Relaxed point defects in Ga3AlN4 (Pm)

Each is one defect in a periodic cell, named by the atoms that it adds and removes. Nearby atoms may have rearranged, and its site needn't be the most stable one. Unless it was free, the lattice is the bulk crystal's, which may come from another functional.

As in place of one Al atom (Al7AsGa24N32, charge +2), relaxed in r2SCAN:
64
Lattice="-5.1353 6.3268 -5.4771 -5.1353 -6.3268 -5.4771 -5.1427 6.3268 5.4768" pbc="T T T"
N -8.326 -1.584 -8.268
N -8.307 1.581 -8.328
Ga -10.329 1.582 -8.24
Ga -7.69 -0.049 -7.29
N -10.889 3.161 -7.314
Ga -7.69 3.212 -7.291
Ga -5.199 -3.168 -5.477
Ga -10.281 0.011 -5.477
N -8.315 0.004 -5.456
Ga -5.139 0.001 -5.473
Ga -10.28 3.153 -5.477
N -8.314 3.159 -5.457
Ga -5.139 3.163 -5.473
Ga -10.266 6.279 -5.504
N -8.325 6.33 -5.438
N -13.436 6.388 -5.413
N -5.834 -4.745 -4.577
Al -7.718 -1.578 -4.575
N -5.82 -1.585 -4.581
N -10.967 1.582 -4.58
Al -7.71 1.582 -4.59
N -5.82 1.582 -4.58
Al -12.834 4.71 -4.55
N -10.959 4.744 -4.575
Al -7.718 4.741 -4.576
N -5.82 4.749 -4.581
N -8.323 -1.572 -2.781
Ga -5.141 -1.584 -2.764
N -3.19 -1.579 -2.791
Ga -10.289 1.582 -2.768
N -8.333 1.582 -2.801
Ga -5.126 1.582 -2.771
N -3.183 1.582 -2.797
Ga -10.271 4.74 -2.757
N -8.323 4.735 -2.781
Ga -5.142 4.748 -2.764
N -8.336 7.909 -2.794
Ga -10.264 7.909 -2.706
Ga -7.69 0.014 -1.887
Ga -7.69 3.15 -1.888
N -5.76 0.004 -1.836
Ga -2.576 0.011 -1.835
N -10.896 3.163 -1.831
N -5.76 3.16 -1.836
Ga -2.576 3.152 -1.834
N -10.901 6.324 -1.838
Ga -7.71 6.323 -1.834
N -5.754 6.33 -1.837
N -10.901 9.493 -1.838
Ga -7.71 9.494 -1.834
Ga -0.064 0.005 0
Ga -5.13 3.211 -0.027
N -3.189 3.161 0.039
N -8.318 6.312 0.027
N -8.317 9.505 0.027
N -8.301 3.101 0.064
As -7.709 1.581 0.906
N -5.881 1.581 0.9
Al -2.594 1.582 0.901
N -5.824 4.746 0.902
Al -7.7 4.779 0.926
Al -7.721 7.908 0.892
Ga -5.136 4.751 2.72
N -5.761 6.328 3.646

As in place of one Al atom (Al7AsGa24N32), loosely relaxed in r2SCAN:
64
Lattice="-5.1353 6.3268 -5.4771 -5.1353 -6.3268 -5.4771 -5.1427 6.3268 5.4768" pbc="T T T"
N -8.318 -1.565 -8.283
Ga -10.414 1.582 -8.267
N -8.436 1.582 -8.285
Ga -7.677 -3.148 -7.348
Ga -7.724 -0.004 -7.305
Ga -12.812 3.186 -7.277
N -10.873 3.19 -7.299
Ga -7.723 3.168 -7.305
Ga -5.279 -3.183 -5.47
Ga -10.275 3.165 -5.47
N -8.208 6.205 -5.518
Ga -10.171 6.286 -5.504
N -8.312 0.028 -5.443
N -8.313 3.135 -5.444
N -13.569 6.338 -5.444
N -5.974 -4.745 -4.584
N -5.809 -1.553 -4.562
Al -7.686 -1.543 -4.58
N -10.968 1.582 -4.585
Al -7.698 1.582 -4.576
N -5.81 1.582 -4.572
Al -7.686 4.706 -4.58
N -5.809 4.717 -4.563
Al -12.862 4.755 -4.573
N -10.972 4.767 -4.589
N -8.323 -1.582 -2.79
Ga -5.128 -1.569 -2.757
N -3.182 -1.599 -2.806
Ga -10.267 1.582 -2.774
N -8.316 1.582 -2.795
N -3.188 1.581 -2.794
N -8.323 4.745 -2.79
Ga -5.129 4.732 -2.757
Ga -10.276 4.768 -2.771
Ga -5.14 1.581 -2.745
Ga -10.17 7.909 -2.709
N -8.216 7.909 -2.65
Ga -2.541 -0.016 -1.87
N -10.879 3.169 -1.871
Ga -7.725 0.004 -1.839
N -5.776 0.003 -1.817
Ga -7.724 3.159 -1.84
N -5.775 3.16 -1.818
N -10.915 6.343 -1.838
Ga -7.677 6.305 -1.801
N -5.738 6.3 -1.822
N -10.914 9.474 -1.837
Ga -0.144 0.02 0.007
N -8.433 3.153 0.033
Ga -5.035 3.204 -0.028
N -3.072 3.285 -0.041
Ga -10.274 6.331 -0.001
Ga -5.14 6.326 0.007
Ga -10.274 9.486 -0.001
N -8.315 6.308 0.05
N -8.314 9.51 0.051
As -7.709 1.582 0.901
N -4.887 1.583 0.898
Al -2.868 1.582 0.898
Al -7.726 4.736 0.904
N -5.836 4.724 0.888
Al -7.723 7.909 0.898
Ga -5.141 4.723 2.706
N -5.743 6.321 3.606

As in place of one Al atom (Al19AsGa60N80, charge +1, atomic moments summing to 0.7 μB), relaxed in r2SCAN:
160
Lattice="0 12.6535 0 -10.2744 6.3268 -5.4772 -5.1464 6.3268 10.9538" pbc="T T T"
Ga -10.312 7.908 -2.767
N -8.307 7.907 -2.795
Ga -10.279 11.079 -2.76
N -8.322 11.08 -2.79
Ga -10.276 14.234 -2.758
N -8.321 14.234 -2.789
Ga -10.279 17.391 -2.759
N -8.322 17.388 -2.789
Ga -5.116 7.908 -2.709
Ga -7.694 6.285 -1.816
N -5.757 6.322 -1.832
N -10.89 9.489 -1.842
Ga -7.693 9.53 -1.816
N -5.757 9.494 -1.832
N -10.898 12.654 -1.833
Ga -7.705 12.664 -1.821
N -5.755 12.653 -1.832
N -10.899 15.815 -1.833
Ga -7.705 15.805 -1.821
N -5.755 15.816 -1.832
N -10.89 18.981 -1.842
N -3.171 3.165 0.033
Ga -0.05 3.193 -0.012
N -8.313 6.327 0.027
Ga -5.137 6.326 0.012
N -3.178 6.328 0.034
Ga -0.003 6.336 -0.001
Ga -10.28 9.489 -0.004
N -8.313 9.489 0.027
Ga -5.137 9.493 0.012
N -3.178 9.488 0.034
Ga -0.003 9.483 0
Ga -0.05 12.627 -0.01
Ga -10.279 12.655 -0.002
N -8.314 12.655 0.037
Ga -5.137 12.655 0.005
N -3.171 12.652 0.033
Ga -10.279 15.815 -0.001
N -8.314 15.815 0.037
Ga -5.137 15.818 0.004
Ga -10.28 18.981 -0.003
N -0.671 1.583 0.883
N -5.824 4.745 0.9
Al -2.587 4.751 0.904
N -0.696 4.759 0.904
Al -7.714 7.908 0.899
N -5.825 7.909 0.899
Al -2.579 7.908 0.903
N -0.689 7.909 0.902
Al -12.857 11.066 0.885
N -10.964 11.07 0.892
Al -7.715 11.075 0.902
N -5.824 11.073 0.9
Al -2.587 11.066 0.904
N -0.696 11.06 0.905
Al -12.859 14.235 0.896
N -10.967 14.235 0.9
Al -7.714 14.235 0.904
N -5.821 14.236 0.9
Al -2.58 14.235 0.895
Al -12.856 17.403 0.885
N -10.964 17.399 0.892
Al -7.715 17.395 0.902
Al -12.857 20.562 0.892
N -10.963 20.562 0.891
Ga -5.142 4.744 2.722
N -3.191 4.745 2.689
N -8.329 7.909 2.681
Ga -5.14 7.906 2.721
N -3.189 7.907 2.687
N -13.472 11.058 2.669
Ga -10.279 11.067 2.707
N -8.33 11.072 2.685
Ga -5.143 11.07 2.722
N -3.191 11.07 2.689
N -13.47 14.235 2.695
Ga -10.277 14.236 2.711
N -8.331 14.236 2.687
Ga -5.14 14.234 2.719
N -3.182 14.234 2.681
N -13.471 17.412 2.668
Ga -10.279 17.406 2.708
N -8.33 17.4 2.685
N -13.469 20.562 2.676
Ga -10.28 20.564 2.71
Ga -2.577 3.164 3.641
N -5.764 6.326 3.644
Ga -2.577 6.328 3.646
N -10.904 9.491 3.64
Ga -7.713 9.49 3.64
N -5.764 9.488 3.644
Ga -2.578 9.487 3.646
Ga -12.851 12.631 3.598
N -10.908 12.655 3.643
Ga -7.714 12.655 3.639
N -5.766 12.654 3.644
Ga -2.578 12.652 3.641
Ga -12.85 15.84 3.598
N -10.908 15.818 3.643
Ga -7.714 15.818 3.639
N -5.766 15.814 3.644
Ga -12.855 18.989 3.636
N -10.903 18.982 3.64
Ga -7.713 18.983 3.641
Ga -12.856 22.137 3.637
Ga -5.145 6.325 5.477
N -3.181 6.326 5.512
Ga -10.274 9.482 5.469
N -8.316 9.49 5.507
Ga -5.145 9.489 5.478
N -3.181 9.489 5.512
N -13.495 12.505 5.465
Ga -10.271 12.616 5.46
N -8.326 12.656 5.511
Ga -5.143 12.654 5.476
N -3.178 12.656 5.502
N -8.326 15.815 5.511
Ga -5.143 15.814 5.475
N -3.179 15.814 5.502
Ga -10.271 15.854 5.46
N -13.496 15.965 5.463
N -13.46 19.007 5.503
Ga -10.274 18.99 5.469
N -8.316 18.981 5.508
N -13.461 22.117 5.503
As -12.877 14.235 6.33
Al -7.718 7.909 6.374
N -5.827 7.907 6.377
Al -12.846 10.994 6.392
N -10.965 11.065 6.379
Al -7.719 11.07 6.374
N -5.831 11.074 6.371
N -10.957 14.235 6.397
Al -7.72 14.235 6.376
N -5.833 14.234 6.374
N -10.965 17.405 6.38
Al -7.719 17.401 6.375
N -5.832 17.395 6.371
Al -12.846 17.476 6.392
Al -12.855 20.562 6.379
N -10.964 20.563 6.376
Ga -5.154 7.909 8.193
Ga -10.272 11.064 8.197
N -8.329 11.073 8.161
Ga -5.15 11.078 8.187
N -8.331 14.234 8.164
Ga -5.146 14.236 8.191
Ga -10.271 17.406 8.198
N -8.328 17.395 8.162
Ga -5.151 17.394 8.188
Ga -10.28 20.561 8.194
N -8.332 20.561 8.16
Ga -7.727 9.489 9.115
N -5.774 9.494 9.11
Ga -7.715 12.648 9.126
N -5.767 12.656 9.12
Ga -7.714 15.818 9.126
N -5.767 15.816 9.12
Ga -7.726 18.98 9.116
N -5.774 18.978 9.111

As in place of one Al atom (Al7AsGa24N32, charge +2), relaxed in HSE06:
64
Lattice="-5.1353 6.3268 -5.4771 -5.1353 -6.3268 -5.4771 -5.1427 6.3268 5.4768" pbc="T T T"
N -8.323 -1.583 -8.265
N -8.307 1.581 -8.335
Ga -10.334 1.582 -8.24
Ga -7.691 -0.049 -7.292
N -10.89 3.162 -7.315
Ga -7.691 3.212 -7.292
Ga -5.204 -3.168 -5.478
Ga -10.279 0.01 -5.479
N -8.313 0.005 -5.461
Ga -5.137 0.001 -5.474
Ga -10.28 3.154 -5.479
N -8.314 3.159 -5.461
Ga -5.138 3.163 -5.474
Ga -10.266 6.281 -5.504
N -8.325 6.33 -5.441
N -13.436 6.395 -5.411
N -5.832 -4.745 -4.578
Al -7.719 -1.578 -4.575
N -5.817 -1.584 -4.58
N -10.96 1.582 -4.579
Al -7.708 1.582 -4.591
N -5.814 1.582 -4.579
Al -12.835 4.712 -4.55
N -10.956 4.746 -4.576
Al -7.719 4.742 -4.575
N -5.817 4.748 -4.58
N -8.323 -1.572 -2.777
Ga -5.14 -1.584 -2.763
N -3.188 -1.58 -2.788
Ga -10.284 1.582 -2.766
N -8.328 1.582 -2.798
Ga -5.125 1.582 -2.768
N -3.181 1.582 -2.794
Ga -10.271 4.741 -2.757
N -8.322 4.736 -2.777
Ga -5.139 4.748 -2.763
N -8.338 7.908 -2.79
Ga -10.266 7.909 -2.705
Ga -7.692 0.013 -1.888
Ga -7.692 3.151 -1.888
N -5.762 0.004 -1.835
Ga -2.577 0.011 -1.835
N -10.896 3.163 -1.832
N -5.762 3.16 -1.835
Ga -2.577 3.153 -1.835
N -10.902 6.325 -1.838
Ga -7.711 6.324 -1.833
N -5.755 6.328 -1.838
N -10.903 9.493 -1.838
Ga -7.711 9.494 -1.833
Ga -0.068 0.004 -0.001
Ga -5.13 3.21 -0.027
N -3.19 3.16 0.036
N -8.317 6.311 0.025
N -8.317 9.506 0.025
N -8.301 3.094 0.066
As -7.715 1.581 0.905
N -5.891 1.582 0.901
Al -2.597 1.582 0.904
N -5.82 4.745 0.902
Al -7.699 4.778 0.927
Al -7.719 7.909 0.893
Ga -5.136 4.749 2.721
N -5.761 6.327 3.645

As in place of one Al atom (Al7AsGa24N32, charge +1, atomic moments summing to 0.7 μB), loosely relaxed in HSE06:
64
Lattice="-5.1353 6.3268 -5.4771 -5.1353 -6.3268 -5.4771 -5.1427 6.3268 5.4768" pbc="T T T"
N -8.311 -1.587 -8.263
N -8.291 1.581 -8.275
Ga -10.294 1.582 -8.241
Ga -7.679 -0.036 -7.294
Ga -12.834 3.164 -7.308
N -10.879 3.162 -7.314
Ga -7.68 3.199 -7.294
Ga -5.173 -3.139 -5.487
Ga -10.264 0.009 -5.479
N -8.303 0.004 -5.451
Ga -5.126 0.004 -5.468
Ga -10.264 3.154 -5.479
N -8.303 3.16 -5.452
Ga -5.126 3.159 -5.468
N -13.475 6.193 -5.484
Ga -10.257 6.293 -5.49
Ga -5.173 6.303 -5.486
N -8.307 6.33 -5.446
N -5.796 -4.745 -4.589
Al -7.711 -1.581 -4.578
N -5.82 -1.571 -4.571
N -10.943 1.582 -4.573
Al -7.703 1.582 -4.577
N -5.812 1.582 -4.572
Al -12.829 4.675 -4.56
N -10.943 4.738 -4.574
Al -7.71 4.744 -4.578
N -5.82 4.735 -4.571
N -8.317 -1.591 -2.796
Ga -5.129 -1.582 -2.761
N -3.176 -1.576 -2.786
Ga -10.27 1.582 -2.756
N -8.315 1.582 -2.779
Ga -5.128 1.582 -2.759
N -3.18 1.582 -2.79
Ga -10.262 4.743 -2.757
Ga -5.128 4.746 -2.761
N -8.317 4.755 -2.796
N -8.307 7.909 -2.789
Ga -10.242 7.909 -2.71
Ga -7.695 -0.017 -1.871
Ga -7.695 3.181 -1.87
N -5.753 0.001 -1.829
Ga -2.568 0.01 -1.834
N -10.898 3.165 -1.84
N -5.753 3.163 -1.829
Ga -2.568 3.153 -1.834
N -10.885 6.325 -1.83
Ga -7.699 6.327 -1.831
N -5.743 6.329 -1.837
N -10.885 9.493 -1.83
Ga -5.122 3.197 -0.013
N -3.171 3.16 0.031
N -8.34 3.297 -0.007
N -8.308 6.351 0.026
N -8.308 9.467 0.026
As -7.725 1.581 0.855
N -5.806 1.582 0.924
Al -2.568 1.582 0.9
Al -7.694 4.815 0.917
N -5.808 4.752 0.903
Al -7.704 7.909 0.903
Ga -5.127 4.748 2.72
N -5.763 6.326 3.638

As in place of one Al atom (Al7AsGa24N32), loosely relaxed in HSE06:
64
Lattice="-5.1353 6.3268 -5.4771 -5.1353 -6.3268 -5.4771 -5.1427 6.3268 5.4768" pbc="T T T"
N -8.32 -1.563 -8.281
Ga -10.41 1.582 -8.262
N -8.432 1.581 -8.303
Ga -7.681 -3.146 -7.347
Ga -7.722 -0.002 -7.311
Ga -12.815 3.188 -7.277
N -10.877 3.189 -7.299
Ga -7.722 3.165 -7.311
Ga -5.279 -3.18 -5.471
N -8.314 0.029 -5.452
N -8.314 3.135 -5.452
Ga -10.278 3.165 -5.472
N -8.208 6.205 -5.518
Ga -10.17 6.288 -5.504
N -13.567 6.358 -5.437
N -5.955 -4.745 -4.582
N -5.808 -1.552 -4.562
Al -7.689 -1.54 -4.579
N -10.965 1.582 -4.584
Al -7.701 1.582 -4.577
N -5.808 1.582 -4.574
Al -7.689 4.704 -4.579
N -5.808 4.715 -4.563
Al -12.864 4.76 -4.573
N -10.969 4.768 -4.587
N -8.324 -1.577 -2.784
Ga -5.133 -1.571 -2.756
N -3.185 -1.601 -2.804
Ga -10.271 1.582 -2.772
N -8.318 1.582 -2.791
N -3.189 1.582 -2.79
N -8.324 4.741 -2.784
Ga -5.133 4.734 -2.756
Ga -10.277 4.762 -2.769
Ga -5.14 1.582 -2.747
Ga -10.168 7.909 -2.713
N -8.216 7.909 -2.646
Ga -2.546 -0.017 -1.869
N -10.884 3.168 -1.869
Ga -7.724 0.007 -1.837
N -5.775 0.005 -1.817
Ga -7.724 3.157 -1.837
N -5.775 3.158 -1.818
N -10.914 6.343 -1.842
Ga -7.679 6.303 -1.8
N -5.742 6.301 -1.821
N -10.914 9.474 -1.842
Ga -0.143 0.016 0.006
N -8.431 3.132 0.04
Ga -5.034 3.203 -0.028
N -3.072 3.286 -0.042
Ga -10.276 6.33 -0.004
N -8.316 6.304 0.049
Ga -5.142 6.325 0.005
Ga -10.276 9.487 -0.003
N -8.316 9.512 0.049
As -7.69 1.581 0.901
N -4.882 1.582 0.896
Al -2.86 1.582 0.9
Al -7.728 4.73 0.904
N -5.833 4.723 0.889
Al -7.725 7.909 0.899
Ga -5.141 4.728 2.708
N -5.749 6.322 3.609
